Relaxed surfaces of N35Ga2Al33Au10 (P3m1)

Miller indices refer to the conventional cell with roughly a = 3.1 Å, c = 109.9 Å. A slab's termination, or an adsorbate's site, needn't be the most stable one. Unless it was free, the lattice is the bulk crystal's, which may come from another functional.

A (0001) slab (33 Al, 10 Au, 2 Ga and 35 N atoms), relaxed in r2SCAN with the first 75 atoms held:
80
Lattice="3.1041 0 0 -1.5521 2.6882 0 0 0 121.5097" pbc="T T F"
Au 1.552 0.896 11.462
Au 0 0 13.642
Au 0 1.792 15.846
Au 0 0 18.049
Au 1.552 0.896 20.237
Au 0 1.792 22.408
Au 0 0 24.585
N 0 0 26.726
Ga 0 1.792 27.341
N 0 1.792 29.322
Al 0 0 29.897
N 0 0 31.8
Al 0 1.792 32.388
N 0 1.792 34.29
Al 0 0 34.878
N 0 0 36.779
Al 0 1.792 37.368
N 0 1.792 39.269
Al 0 0 39.858
N 0 0 41.759
Al 0 1.792 42.348
N 0 1.792 44.249
Al 0 0 44.838
N 0 0 46.739
Al 0 1.792 47.327
N 0 1.792 49.229
Al 0 0 49.817
N 0 0 51.718
Al 0 1.792 52.307
N 0 1.792 54.208
Al 0 0 54.797
N 0 0 56.698
Al 0 1.792 57.287
N 0 1.792 59.188
Al 0 0 59.776
N 0 0 61.678
Al 0 1.792 62.266
N 0 1.792 64.167
Al 0 0 64.756
N 0 0 66.657
Al 0 1.792 67.246
N 0 1.792 69.147
Al 0 0 69.735
N 0 0 71.636
Al 0 1.792 72.225
N 0 1.792 74.126
Al 0 0 74.715
N 0 0 76.616
Al 0 1.792 77.204
N 0 1.792 79.106
Al 0 0 79.694
N 0 0 81.595
Al 0 1.792 82.184
N 0 1.792 84.085
Al 0 0 84.674
N 0 0 86.575
Al 0 1.792 87.163
N 0 1.792 89.064
Al 0 0 89.653
N 0 0 91.554
Al 0 1.792 92.143
N 0 1.792 94.044
Al 0 0 94.632
N 0 0 96.534
Al 0 1.792 97.122
N 0 1.792 99.023
Al 0 0 99.612
N 0 0 101.513
Al 0 1.792 102.102
N 0 1.792 104.003
Al 0 0 104.592
N 0 0 106.493
Al 0 1.792 107.082
N 0 1.792 108.983
Al 0 0 109.57
Au 0 0 7.098
Au 0 1.792 9.285
N 0 0 111.471
Ga 0 1.792 112.19
Au 1.552 0.896 114.306
